Relaxed structures from a DFT study of interstitial O near the interface of SiO2 on Si0.75Ge0.25(110) strained to Si

They can include metastable forms and reference structures, such as a clean host or a free molecule. Learned potentials proposed many of the starting structures, and made any amorphous part.

A periodic cell (Ge24H6O74Si128, charge +1, net moment 1 μB), relaxed in r2SCAN:
232
Lattice="10.8886 0 0 0 11.5491 0 -0.1192 0.8476 31.2664" pbc="T T T"
Si 1.499 4.09 0.535
Si 1.491 0.322 0.617
Si 7.93 2.15 0.628
Si 7.961 6.072 0.632
Si 1.458 7.896 0.642
Si 2.854 6.027 0.684
Si 2.721 9.876 0.702
Si 2.899 2.201 0.768
Si 6.679 4.127 0.835
Si 6.704 8.032 0.842
Si 8.069 9.932 0.804
Si 6.62 0.21 0.85
Si 0.001 0.297 2.507
Si 9.485 2.198 2.456
Si 0.012 4.113 2.45
Si 9.487 6.022 2.467
Ge 0.009 7.946 2.566
Si 9.53 9.924 2.623
Si 4.02 6.046 2.718
Si 3.976 9.904 2.696
Si 5.34 0.242 2.785
Si 4.036 2.182 2.79
Ge 5.401 4.116 2.811
Ge 5.389 7.99 2.797
Si 1.226 0.272 4.545
Si 8.152 2.187 4.464
Si 1.272 4.16 4.486
Si 8.193 6.039 4.495
Si 6.771 0.289 4.622
Si 2.659 6.042 4.606
Si 1.284 7.944 4.61
Ge 2.637 9.894 4.643
Ge 8.178 9.899 4.605
Ge 2.606 2.194 4.651
Si 6.845 4.13 4.667
Si 6.811 7.948 4.678
Si 10.842 0.239 6.517
Ge 9.45 2.173 6.483
Ge 10.859 4.143 6.495
Si 4.063 6.045 6.513
Si 9.482 6.091 6.471
Si 5.445 0.253 6.567
Ge 4.059 2.211 6.601
Si 5.458 4.141 6.564
Si 5.423 7.967 6.579
Si 10.853 7.975 6.555
Si 4.064 9.901 6.575
Si 9.496 9.892 6.588
Ge 8.114 6.057 8.432
Ge 1.324 0.275 8.487
Si 6.77 0.271 8.499
Si 2.69 2.218 8.546
Si 8.114 2.186 8.475
Si 1.315 4.112 8.488
Si 6.757 4.106 8.505
Ge 2.704 6.048 8.481
Si 1.317 8.002 8.491
Si 6.732 8.011 8.536
Si 2.723 9.873 8.517
Si 8.134 9.897 8.508
Si 9.467 2.192 10.406
Si -0.027 4.082 10.42
Si 4.057 6.092 10.441
Ge 9.525 6.068 10.414
Si -0.001 8.021 10.448
Si 9.49 9.91 10.432
Si 3.993 2.209 10.488
Ge 5.405 4.123 10.478
Si 5.416 7.987 10.491
Si 4.012 9.871 10.493
Ge 5.391 11.814 10.46
Si 10.841 11.82 10.461
Si 8.117 2.195 12.339
Si 2.668 2.188 12.425
Si 1.301 4.105 12.364
Si 6.762 4.106 12.443
Ge 2.652 6.068 12.357
Ge 8.122 6.056 12.402
Si 1.285 8.03 12.427
Si 6.727 7.999 12.45
Ge 8.141 9.908 12.406
Si 1.321 11.815 12.392
Si 6.748 11.848 12.423
Si 2.69 9.902 12.452
Si 4.036 2.19 14.347
Ge 9.492 2.229 14.277
Si -0.01 4.153 14.307
Ge 4.06 6.078 14.338
Si 9.517 6.07 14.327
Si 5.397 4.095 14.361
Si -0.049 7.994 14.376
Si 5.406 8.027 14.405
Si 4.018 9.92 14.426
Si 9.466 9.879 14.395
Ge 0.005 11.79 14.394
Si 5.396 11.827 14.351
Si 1.398 4.116 16.19
Ge 8.081 6.049 16.221
Si 2.77 2.205 16.321
Ge 8.127 2.216 16.26
Si 6.684 4.123 16.314
Si 2.669 6.058 16.256
Si 8.063 9.89 16.28
Si 6.742 11.821 16.273
Ge 1.285 8.009 16.385
Si 6.681 7.999 16.389
Si 2.731 9.933 16.438
Si 1.38 11.861 16.364
Si 0.125 4.24 18.111
Si 9.492 6.008 18.109
Si 9.431 2.553 18.223
Si 3.937 6.045 18.202
Si 9.4 9.864 18.184
Si 5.473 11.82 18.247
Si 4.116 2.199 18.279
Si 5.353 4.196 18.292
Si 10.709 7.954 18.318
Si 0.096 11.537 18.314
Si 5.307 7.926 18.374
Si 4.08 9.959 18.439
O 10.101 1.235 18.878
O 8.277 3.037 19.252
H 3.18 2.141 19.442
O 8.509 5.727 19.409
O 1.045 4.266 19.493
O 2.981 6.061 19.544
O 1.081 11.175 19.543
O 6.487 11.764 19.542
O 8.537 10.082 19.572
O 6.197 4.442 19.7
O 6.109 7.66 19.803
O 3.379 10.151 19.935
Si 7.787 4.391 19.98
Si 1.881 5.286 20.442
Si 7.452 10.863 20.476
Si 0.332 7.867 20.62
Si 1.964 10.457 20.678
O 0.901 6.409 21.067
O 1.314 9.051 21.145
H 9.907 8.048 21.268
Si 6.132 8.189 21.33
O 6.644 9.724 21.294
O 8.223 4.242 21.498
O 8.124 11.874 21.536
O 2.572 4.466 21.631
O 4.66 8.19 22.016
O 1.978 11.403 21.979
O 7.043 7.226 22.285
O 3.135 2.061 22.573
O 4.997 3.95 22.584
Si 3.403 3.651 22.727
Si 7.737 0.812 23.03
O 6.673 2.016 23.025
Si 8.736 4.617 22.967
O 9.223 6.167 23.073
Si 2.118 0.954 23.165
O 9.964 3.674 23.391
Si 8.127 7.289 23.508
O 0.739 1.674 23.623
Si 6.122 3.403 23.629
Si 4.476 8.319 23.621
O 8.448 8.883 23.679
O 9.079 1.216 23.809
O 7.019 11.155 23.797
O 7.397 4.374 23.867
O 3.244 9.284 23.978
Si 10.237 2.274 24.166
O 2.96 4.026 24.249
O 4.136 6.849 24.227
H 0.41 9.554 24.178
O 5.851 8.901 24.265
Si 7.247 9.71 24.438
O 2.697 11.756 24.482
O 0.831 9.894 24.97
Si 2.412 10.238 24.991
O 5.359 3.25 25.06
O 7.81 6.868 25.061
Si 3.906 3.782 25.554
O 10.153 2.56 25.768
Si 3.609 6.681 25.755
O 2.009 6.94 25.839
O 7.605 9.935 25.997
O 10.278 7.147 26.124
O 9.05 4.882 26.326
O 4.004 5.213 26.312
Si 8.803 6.481 26.287
O 3.258 2.669 26.512
O 2.886 10.03 26.527
H 6.638 12.252 26.51
O 4.365 7.826 26.6
Si 9.472 3.447 26.94
Si 0.803 7.057 26.905
Si 6.766 10.888 27.021
O 5.324 10.234 27.237
Si 4.071 9.252 27.304
O 8.144 2.792 27.618
O 8.132 7.039 27.645
O 1.371 1.314 27.796
Si 2.648 2.287 27.943
O 0.882 5.79 27.893
O 1.018 8.325 27.875
O 10.482 3.602 28.2
O 7.479 10.898 28.474
O 9.867 12.039 28.561
O 2.18 3.642 28.708
O 9.684 9.434 28.725
O 3.735 1.493 28.85
Si 0.799 4.482 28.807
O 7.393 4.944 28.942
O 3.833 8.861 28.864
Si 7.467 3.344 28.983
Si 7.426 6.544 28.998
Si 0.364 9.187 29.049
Si 0.541 12.13 28.965
O 5.943 2.831 29.078
O 5.917 7.131 29.099
O 1.115 10.623 29.146
Si 8.939 10.821 29.104
Si 4.803 2.066 29.914
Si 4.758 7.974 29.857
O 8.315 2.899 30.309
O 8.315 6.983 30.3
O 0.662 1.342 30.397
O 0.551 4.866 30.366
O 0.489 8.505 30.514
O 3.786 6.962 30.674
O 8.874 10.913 30.717
O 5.507 0.901 30.791
H 3.56 10.746 30.841
O 4.007 3.055 30.922
O 5.501 8.993 30.871
H 5.578 5.02 30.992

A periodic cell (Ge24H6O74Si128, charge -2), relaxed in r2SCAN:
232
Lattice="10.8886 0 0 0 11.5491 0 -0.1192 0.8476 31.2664" pbc="T T T"
Si 1.467 0.292 0.633
Si 7.901 2.124 0.644
Si 1.467 4.059 0.562
Si 7.938 6.037 0.65
Si 2.821 5.996 0.704
Si 1.434 7.868 0.658
Si 2.699 9.848 0.713
Si 2.869 2.173 0.786
Si 6.649 4.096 0.848
Si 8.045 9.901 0.824
Si 6.597 0.179 0.854
Si 6.687 7.998 0.861
Si 10.864 0.264 2.509
Si 9.463 2.161 2.458
Si 10.873 4.076 2.464
Si 9.468 5.986 2.472
Ge 10.875 7.914 2.574
Si 9.508 9.887 2.631
Si 3.993 6.009 2.729
Si 3.96 9.867 2.698
Si 5.322 0.209 2.788
Si 4.015 2.142 2.793
Ge 5.369 4.082 2.821
Ge 5.364 7.955 2.804
Si 1.214 0.232 4.533
Si 8.139 2.156 4.47
Si 1.261 4.123 4.493
Si 8.176 6.01 4.503
Si 6.767 0.256 4.617
Si 2.638 6.007 4.623
Si 1.27 7.901 4.609
Ge 2.616 9.859 4.639
Ge 8.159 9.864 4.615
Ge 2.585 2.159 4.651
Si 6.839 4.096 4.661
Si 6.798 7.908 4.676
Si 10.836 0.215 6.504
Ge 9.457 2.149 6.484
Ge 10.858 4.13 6.504
Si 4.074 6.023 6.503
Si 9.48 6.061 6.462
Si 5.452 0.232 6.566
Ge 4.076 2.193 6.582
Si 5.467 4.129 6.561
Si 5.422 7.945 6.578
Si 10.849 7.946 6.552
Si 4.078 9.881 6.558
Si 9.504 9.863 6.589
Ge 1.348 0.262 8.448
Ge 8.119 6.053 8.425
Si 6.793 0.253 8.487
Si 2.706 2.215 8.522
Si 8.123 2.178 8.481
Si 1.338 4.099 8.469
Si 6.776 4.094 8.484
Ge 2.717 6.041 8.475
Si 1.344 7.998 8.465
Si 6.746 8.007 8.52
Si 2.742 9.871 8.494
Si 8.148 9.886 8.511
Si 4.03 2.207 10.438
Si 9.51 2.193 10.392
Si 0.004 4.084 10.405
Si 4.094 6.093 10.431
Ge 9.586 6.08 10.382
Si 0.047 8.035 10.427
Si 4.051 9.865 10.443
Si 9.538 9.906 10.4
Si -0.015 11.825 10.414
Ge 5.421 11.816 10.447
Ge 5.431 4.127 10.454
Si 5.442 7.99 10.476
Si 8.165 2.212 12.333
Si 1.335 4.116 12.345
Si 1.379 11.825 12.314
Si 2.711 2.207 12.368
Si 6.835 4.139 12.384
Ge 2.695 6.078 12.357
Ge 8.184 6.083 12.363
Si 1.324 8.037 12.395
Si 6.769 7.999 12.413
Si 2.732 9.906 12.393
Ge 8.184 9.913 12.381
Si 6.811 11.86 12.392
Si 4.174 2.255 14.216
Ge 9.552 2.241 14.277
Si 0.025 4.183 14.296
Si 5.513 4.152 14.31
Ge 4.118 6.098 14.332
Si 9.555 6.098 14.299
Si -0.023 8.021 14.335
Si 4.1 9.945 14.34
Ge 0.069 11.809 14.303
Si 5.468 11.861 14.318
Si 5.466 8.051 14.379
Si 9.507 9.913 14.377
Si 2.919 2.276 16.148
Si 1.605 11.907 16.115
Si 1.448 4.108 16.166
Ge 8.123 6.109 16.216
Ge 8.221 2.215 16.309
Si 6.786 4.139 16.275
Si 2.694 6.071 16.251
Ge 1.313 8.035 16.34
Si 2.803 9.921 16.315
Si 8.1 9.939 16.275
Si 6.761 11.85 16.277
Si 6.699 8.066 16.407
O 0.807 0.599 17.523
Si 0.173 4.159 18.106
Si 9.565 5.981 18.077
Si 4.142 2.253 18.174
Si 5.423 4.214 18.207
Si 3.989 6.06 18.174
Si 9.346 9.933 18.24
Si 5.429 11.835 18.223
Si 9.534 2.381 18.327
Si 10.724 8.015 18.28
Si 5.256 8.011 18.375
Si 3.94 10.038 18.392
Si 10.594 11.852 18.666
H 3.154 2.244 19.297
O 8.429 2.907 19.426
O 8.614 5.636 19.399
O 1.062 4.298 19.514
O 6.289 4.369 19.622
O 3.09 6.006 19.566
O 8.361 9.959 19.589
O 6.398 11.759 19.57
O 2.936 10.38 19.694
O 6.045 7.699 19.825
Si 7.862 4.319 19.964
O 0.534 11.536 20.043
Si 1.923 5.317 20.43
Si 7.344 10.829 20.482
Si 0.309 7.898 20.567
Si 1.693 10.623 20.712
O 0.996 6.494 21.043
H 9.861 7.945 21.198
O 1.139 9.17 21.172
Si 6.056 8.197 21.35
O 6.529 9.747 21.375
O 8.152 4.28 21.533
O 8.075 11.841 21.521
O 2.547 4.494 21.67
O 4.58 8.192 22.041
O 2.036 11.397 22.089
O 6.971 7.239 22.318
O 3.142 2.091 22.635
O 4.989 3.983 22.609
Si 3.391 3.689 22.751
Si 7.719 0.818 23.006
O 6.653 2.024 23.019
Si 8.706 4.632 22.98
O 9.18 6.186 23.092
Si 2.129 0.982 23.23
O 9.954 3.702 23.393
Si 8.075 7.299 23.519
Si 6.109 3.407 23.641
Si 4.423 8.337 23.644
O 9.08 1.236 23.746
O 0.743 1.708 23.666
O 8.401 8.892 23.69
O 7.015 11.187 23.827
O 7.391 4.36 23.912
O 3.198 9.298 24.03
Si 10.218 2.296 24.16
O 4.103 6.863 24.25
H 0.425 9.564 24.185
O 2.952 4.066 24.275
O 5.8 8.937 24.273
Si 7.206 9.727 24.446
O 2.697 11.798 24.566
O 0.797 9.96 24.976
Si 2.386 10.272 25.038
O 5.34 3.241 25.069
O 7.767 6.875 25.075
Si 3.894 3.788 25.575
O 10.093 2.558 25.761
Si 3.58 6.679 25.777
O 1.975 6.909 25.855
O 7.561 9.93 26.008
O 10.244 7.135 26.128
O 9.012 4.879 26.334
O 4.006 5.219 26.334
Si 8.763 6.478 26.299
O 3.234 2.673 26.518
H 6.595 12.241 26.531
O 4.321 7.835 26.613
O 2.846 10.037 26.573
Si 9.425 3.439 26.948
Si 0.764 7.035 26.92
Si 6.731 10.879 27.046
Si 4.032 9.25 27.344
O 5.289 10.227 27.263
O 8.102 2.776 27.617
O 8.094 7.035 27.654
O 1.341 1.303 27.787
Si 2.618 2.274 27.948
O 0.831 5.769 27.904
O 0.988 8.309 27.871
O 10.447 3.584 28.196
O 7.46 10.886 28.484
O 9.843 12.021 28.563
O 2.144 3.632 28.697
O 9.662 9.421 28.715
O 3.708 1.473 28.838
Si 0.759 4.462 28.826
O 7.352 4.926 28.903
O 3.798 8.84 28.89
Si 7.423 3.327 28.99
Si 7.385 6.524 29.009
Si 0.519 12.116 28.969
O 5.897 2.814 29.063
O 5.873 7.108 29.087
Si 0.34 9.172 29.057
O 1.093 10.607 29.119
Si 8.919 10.803 29.122
Si 4.77 2.044 29.921
Si 4.728 7.943 29.883
O 8.275 2.885 30.304
O 8.28 6.949 30.299
O 0.652 1.323 30.391
O 0.516 4.837 30.376
O 0.469 8.488 30.509
O 3.753 6.926 30.677
O 8.856 10.881 30.725
O 5.487 0.879 30.776
H 3.517 10.718 30.832
O 3.96 3.032 30.907
O 5.489 8.962 30.871
H 5.571 4.992 30.984

A periodic cell (Ge24H6O74Si128), relaxed in r2SCAN:
232
Lattice="10.8886 0 0 0 11.5491 0 -0.1192 0.8476 31.2664" pbc="T T T"
Si 1.496 4.082 0.544
Si 1.493 0.318 0.611
Si 7.936 2.153 0.621
Si 7.97 6.071 0.635
Si 1.463 7.894 0.648
Si 2.852 6.023 0.682
Si 2.726 9.877 0.693
Si 6.632 0.211 0.844
Si 2.899 2.199 0.767
Si 6.687 4.127 0.832
Si 6.716 8.028 0.848
Si 8.074 9.931 0.806
Si 9.496 2.196 2.447
Si 0.007 0.299 2.496
Si 0.018 4.113 2.456
Si 9.501 6.02 2.462
Ge 0.019 7.948 2.567
Si 9.542 9.92 2.617
Si 4.025 6.04 2.711
Si 3.991 9.901 2.682
Si 5.35 0.243 2.775
Si 4.048 2.176 2.779
Ge 5.403 4.117 2.803
Ge 5.393 7.988 2.793
Si 1.242 0.267 4.529
Si 8.163 2.19 4.458
Si 1.287 4.154 4.487
Si 8.204 6.04 4.487
Si 6.789 0.285 4.608
Ge 2.616 2.195 4.636
Si 6.86 4.126 4.649
Si 2.669 6.042 4.603
Si 1.303 7.941 4.605
Ge 2.648 9.899 4.624
Ge 8.187 9.899 4.597
Si 6.826 7.941 4.666
Si 10.853 0.243 6.492
Ge 9.468 2.167 6.475
Ge -0.018 4.147 6.49
Si 5.476 4.143 6.546
Si 4.085 6.04 6.501
Si 9.501 6.086 6.458
Si -0.022 7.978 6.543
Si 4.089 9.897 6.547
Si 5.465 0.256 6.551
Ge 4.083 2.205 6.575
Si 5.439 7.968 6.565
Si 9.514 9.887 6.575
Ge 1.352 0.266 8.445
Ge 8.132 6.061 8.416
Si 6.795 0.265 8.483
Si 2.709 2.219 8.51
Si 8.13 2.189 8.466
Si 1.341 4.104 8.473
Si 6.781 4.103 8.484
Ge 2.723 6.048 8.469
Si 1.348 7.997 8.466
Si 6.754 8.003 8.518
Si 2.747 9.874 8.482
Si 8.15 9.896 8.495
Si 4.02 2.207 10.441
Si 9.495 2.189 10.394
Si -0.002 4.084 10.404
Si 4.079 6.084 10.428
Ge 9.566 6.066 10.381
Si 0.031 8.024 10.42
Si 4.044 9.861 10.45
Si 9.521 9.9 10.41
Si -0.026 11.821 10.405
Ge 5.41 11.817 10.438
Ge 5.427 4.128 10.452
Si 5.436 7.984 10.473
Si 8.146 2.195 12.334
Si 1.357 11.809 12.313
Si 2.691 2.196 12.366
Si 1.316 4.101 12.357
Si 6.815 4.115 12.393
Ge 2.676 6.063 12.351
Ge 8.167 6.062 12.364
Si 1.31 8.021 12.404
Si 6.761 7.983 12.424
Si 2.714 9.898 12.392
Ge 8.168 9.901 12.387
Si 6.789 11.838 12.39
Si 4.137 2.217 14.222
Ge 9.515 2.211 14.288
Si -0.003 4.15 14.307
Si 5.477 4.114 14.313
Ge 4.082 6.064 14.342
Si 9.523 6.068 14.315
Si -0.042 7.989 14.347
Si 4.075 9.905 14.334
Ge 0.04 11.785 14.296
Si 5.439 11.828 14.311
Si 5.444 8.013 14.384
Si 9.486 9.878 14.383
Si 1.57 11.871 16.119
Si 2.885 2.238 16.16
Si 1.413 4.071 16.184
Ge 8.085 6.066 16.224
Ge 8.186 2.181 16.318
Si 6.742 4.101 16.291
Si 2.662 6.035 16.257
Si 2.769 9.881 16.307
Si 8.074 9.903 16.28
Si 6.737 11.817 16.273
Ge 1.278 7.993 16.356
Si 6.667 8.024 16.411
O 0.747 0.551 17.506
Si 0.142 4.122 18.131
Si 9.529 5.945 18.087
Si 4.109 2.214 18.189
Si 5.384 4.182 18.234
Si 3.953 6.03 18.189
Si 5.411 11.81 18.224
Si 9.497 2.34 18.346
Si 10.69 7.978 18.299
Si 9.309 9.896 18.262
Si 5.223 7.977 18.397
Si 3.923 10.014 18.384
Si 10.563 11.811 18.681
H 3.111 2.19 19.302
O 8.378 2.88 19.414
O 8.56 5.609 19.387
O 1.033 4.26 19.528
O 6.25 4.335 19.64
O 3.023 5.999 19.551
O 8.317 9.921 19.591
O 6.384 11.735 19.556
O 2.916 10.367 19.661
O 6.014 7.679 19.835
Si 7.826 4.29 19.979
O 0.514 11.493 20.04
Si 1.888 5.289 20.449
Si 7.316 10.81 20.494
Si 0.297 7.879 20.596
Si 1.694 10.602 20.714
O 0.948 6.456 21.055
O 1.171 9.135 21.15
H 9.846 7.964 21.21
Si 6.022 8.183 21.367
O 6.488 9.736 21.375
O 8.157 4.255 21.532
O 8.058 11.831 21.507
O 2.546 4.478 21.668
O 4.544 8.184 22.043
O 2.067 11.402 22.056
O 6.943 7.226 22.323
O 3.157 2.085 22.637
O 4.991 3.99 22.608
Si 3.397 3.682 22.759
Si 7.717 0.823 22.998
O 6.653 2.03 23
Si 8.712 4.63 22.98
O 9.169 6.191 23.066
Si 2.134 0.974 23.218
O 9.967 3.713 23.389
Si 8.063 7.297 23.512
O 0.748 1.71 23.633
Si 6.114 3.409 23.637
O 9.082 1.25 23.72
Si 4.395 8.338 23.651
O 8.375 8.891 23.673
O 7.012 11.195 23.82
O 7.398 4.361 23.911
O 3.153 9.271 24.044
Si 10.229 2.296 24.141
O 2.957 4.066 24.28
O 4.111 6.859 24.26
O 5.773 8.957 24.259
Si 7.188 9.733 24.433
O 2.692 11.792 24.556
H 0.322 9.264 24.893
O 0.756 10.119 24.895
Si 2.359 10.277 25.037
O 5.349 3.244 25.067
O 7.79 6.877 25.075
Si 3.906 3.791 25.576
O 10.11 2.555 25.746
Si 3.604 6.683 25.791
O 1.998 6.929 25.88
O 7.55 9.926 25.997
O 10.28 7.176 26.118
O 9.075 4.901 26.33
O 4.016 5.219 26.344
Si 8.8 6.495 26.289
O 3.252 2.676 26.524
H 6.628 12.259 26.519
O 4.354 7.838 26.624
O 2.835 10.013 26.567
Si 9.455 3.446 26.931
Si 0.786 7.033 26.941
Si 6.736 10.893 27.029
O 5.28 10.268 27.244
Si 4.046 9.262 27.33
O 8.117 2.806 27.597
O 8.141 7.051 27.65
O 1.365 1.305 27.789
Si 2.638 2.279 27.95
O 0.829 5.764 27.912
O 1 8.307 27.896
O 10.468 3.567 28.193
O 7.464 10.889 28.472
O 9.855 12.035 28.549
O 2.161 3.632 28.712
O 9.671 9.432 28.712
Si 0.769 4.451 28.826
O 3.728 1.486 28.851
O 7.38 4.952 28.916
O 3.825 8.864 28.887
Si 7.449 3.352 28.972
Si 7.426 6.551 29.001
Si 0.529 12.127 28.961
O 5.925 2.838 29.059
O 5.919 7.145 29.091
Si 0.345 9.185 29.065
O 1.1 10.619 29.137
Si 8.927 10.819 29.101
Si 4.799 2.067 29.912
Si 4.761 7.973 29.871
O 8.304 2.904 30.29
O 8.322 6.976 30.297
O 0.656 1.341 30.388
O 0.526 4.839 30.379
O 0.467 8.511 30.527
O 3.794 6.95 30.673
O 8.874 10.908 30.709
O 5.518 0.908 30.779
H 3.554 10.743 30.822
O 4.002 3.06 30.911
O 5.508 8.994 30.875
H 5.597 5.026 30.979

A periodic cell (Ge24H6O74Si128), relaxed in HSE06:
232
Lattice="10.8886 0 0 0 11.5491 0 -0.1192 0.8476 31.2664" pbc="T T T"
Si 1.5 4.088 0.559
Si 1.496 0.319 0.656
Si 7.929 2.158 0.663
Si 2.85 6.031 0.701
Si 7.957 6.074 0.653
Si 1.459 7.897 0.669
Si 2.722 9.877 0.74
Si 2.898 2.202 0.799
Si 8.057 9.935 0.823
Si 6.618 0.218 0.875
Si 6.678 4.13 0.863
Si 6.702 8.029 0.863
Si -0.006 0.302 2.529
Si 9.486 2.2 2.482
Si 0.007 4.118 2.468
Si 9.484 6.02 2.483
Ge 0.003 7.949 2.584
Si 9.528 9.925 2.634
Si 4.016 6.044 2.733
Si 3.979 9.904 2.725
Si 5.337 0.246 2.806
Si 4.042 2.18 2.811
Ge 5.396 4.123 2.837
Ge 5.382 7.992 2.815
Si 8.148 2.192 4.484
Si 1.271 4.161 4.501
Si 8.192 6.043 4.511
Si 1.223 0.269 4.563
Si 6.773 0.289 4.636
Si 2.654 6.046 4.619
Si 1.285 7.942 4.626
Ge 8.174 9.904 4.617
Ge 2.599 2.199 4.663
Si 6.849 4.13 4.684
Si 6.815 7.943 4.69
Ge 2.631 9.901 4.662
Si 10.837 0.244 6.528
Ge 9.452 2.169 6.496
Ge 10.854 4.151 6.506
Si 4.068 6.043 6.516
Si 9.484 6.091 6.479
Si 5.444 0.257 6.576
Ge 4.063 2.209 6.609
Si 5.457 4.146 6.574
Si 5.42 7.972 6.585
Si 10.849 7.981 6.564
Si 4.07 9.899 6.585
Si 9.499 9.889 6.595
Ge 8.107 6.065 8.435
Ge 1.331 0.269 8.49
Si 6.775 0.267 8.503
Si 2.687 2.224 8.55
Si 8.108 2.191 8.48
Si 1.32 4.108 8.492
Si 6.758 4.103 8.511
Ge 2.702 6.053 8.482
Si 1.322 8.001 8.49
Si 6.732 8.01 8.537
Si 2.725 9.875 8.521
Si 8.13 9.901 8.508
Si 9.47 2.19 10.402
Si -0.028 4.085 10.418
Si 4.062 6.091 10.437
Ge 9.532 6.066 10.408
Si -0.001 8.03 10.441
Si 9.494 9.907 10.423
Si 3.994 2.206 10.484
Ge 5.401 4.128 10.478
Si 5.414 7.992 10.49
Si 4.017 9.864 10.49
Ge 5.386 11.818 10.456
Si 10.838 11.824 10.455
Si 8.116 2.197 12.329
Ge 2.648 6.074 12.348
Si 2.664 2.189 12.415
Si 1.304 4.101 12.356
Si 6.767 4.1 12.434
Ge 8.123 6.059 12.393
Si 1.286 8.032 12.415
Si 6.73 7.996 12.442
Si 2.691 9.905 12.44
Ge 8.141 9.911 12.396
Si 1.326 11.81 12.378
Si 6.753 11.845 12.414
Si 4.039 2.186 14.329
Ge 9.501 2.225 14.26
Si 5.396 4.095 14.344
Si -0.006 4.156 14.296
Ge 4.065 6.077 14.324
Si 9.526 6.069 14.311
Si 5.396 11.83 14.337
Si -0.048 7.997 14.361
Si 5.407 8.032 14.394
Si 4.022 9.919 14.409
Si 9.468 9.873 14.382
Ge 0.008 11.787 14.376
Ge 8.128 2.216 16.238
Si 1.409 4.115 16.173
Si 2.674 6.059 16.245
Ge 8.08 6.055 16.199
Si 2.774 2.204 16.299
Si 6.691 4.12 16.287
Si 8.063 9.89 16.265
Si 6.743 11.817 16.257
Si 1.391 11.857 16.34
Ge 1.288 8.006 16.367
Si 6.68 8.002 16.379
Si 2.734 9.93 16.418
Si 0.13 4.249 18.087
Si 9.493 6.008 18.085
Si 4.126 2.198 18.248
Si 9.441 2.559 18.191
Si 3.948 6.034 18.184
Si 9.402 9.874 18.165
Si 5.472 11.815 18.227
Si 5.367 4.19 18.258
Si 10.701 7.959 18.296
Si 0.105 11.541 18.283
Si 5.301 7.926 18.363
Si 4.074 9.959 18.42
O 10.123 1.247 18.837
O 8.302 3.031 19.24
H 3.198 2.152 19.415
O 8.519 5.717 19.389
O 1.038 4.273 19.477
O 3.005 6.026 19.535
O 1.076 11.186 19.524
O 6.473 11.752 19.531
O 8.547 10.104 19.556
O 6.212 4.424 19.666
O 6.095 7.664 19.8
O 3.368 10.161 19.913
Si 7.797 4.383 19.951
Si 1.884 5.282 20.422
Si 7.452 10.865 20.456
Si 0.335 7.87 20.589
Si 1.954 10.464 20.653
O 0.922 6.421 21.038
O 1.306 9.06 21.117
H 9.918 8.037 21.253
Si 6.138 8.191 21.323
O 6.663 9.718 21.28
O 8.216 4.241 21.476
O 8.107 11.879 21.526
O 2.547 4.465 21.63
O 4.675 8.199 22.024
O 1.953 11.4 21.964
O 7.046 7.232 22.285
O 3.088 2.059 22.562
O 4.968 3.923 22.572
Si 3.373 3.642 22.719
Si 8.71 4.608 22.948
Si 7.718 0.801 23.021
O 6.65 2 23.028
O 9.207 6.152 23.067
Si 2.08 0.946 23.152
O 9.927 3.659 23.389
Si 8.126 7.281 23.51
O 0.701 1.659 23.618
Si 6.097 3.39 23.615
Si 4.489 8.324 23.625
O 8.457 8.872 23.681
O 9.051 1.206 23.812
O 7.364 4.371 23.835
O 7.009 11.136 23.778
O 3.279 9.311 23.98
Si 10.205 2.266 24.168
O 2.946 4.016 24.244
O 4.112 6.864 24.227
H 0.439 9.546 24.175
O 5.871 8.877 24.274
Si 7.256 9.701 24.432
O 2.665 11.759 24.469
O 5.342 3.244 25.047
O 0.857 9.858 24.977
Si 2.427 10.241 24.994
O 7.822 6.862 25.064
Si 3.893 3.778 25.546
O 10.123 2.557 25.767
Si 3.597 6.682 25.755
O 1.999 6.931 25.86
O 7.624 9.947 25.982
O 10.275 7.128 26.154
O 9.031 4.874 26.335
O 4.001 5.212 26.291
Si 8.797 6.473 26.303
O 3.25 2.674 26.513
O 2.917 10.042 26.523
H 6.631 12.249 26.499
O 4.355 7.82 26.6
Si 0.8 7.059 26.932
Si 9.466 3.447 26.953
Si 6.782 10.888 27.013
O 5.353 10.212 27.23
Si 4.089 9.249 27.307
O 8.153 2.793 27.655
O 8.117 7.031 27.655
O 1.385 1.318 27.829
O 0.89 5.809 27.934
O 1.013 8.337 27.884
Si 2.657 2.297 27.955
O 10.499 3.618 28.187
O 7.506 10.91 28.453
O 9.886 12.041 28.593
O 2.188 3.655 28.702
O 9.695 9.444 28.746
O 3.758 1.517 28.849
Si 0.807 4.487 28.824
O 3.856 8.863 28.864
Si 7.475 3.35 29.019
O 7.397 4.946 28.955
Si 7.423 6.543 29.019
Si 0.559 12.13 28.998
O 5.952 2.843 29.112
O 5.913 7.123 29.114
Si 0.372 9.194 29.07
Si 8.947 10.827 29.121
O 1.129 10.624 29.158
Si 4.806 2.081 29.939
Si 4.762 7.973 29.874
O 8.32 2.915 30.344
O 8.307 6.98 30.317
O 0.681 1.332 30.428
O 0.562 4.848 30.382
O 0.501 8.517 30.53
O 3.777 6.974 30.684
O 8.844 10.912 30.724
O 5.504 0.918 30.814
O 3.989 3.058 30.934
O 5.509 8.987 30.882
H 3.558 10.745 30.876
H 5.582 5.02 31.017
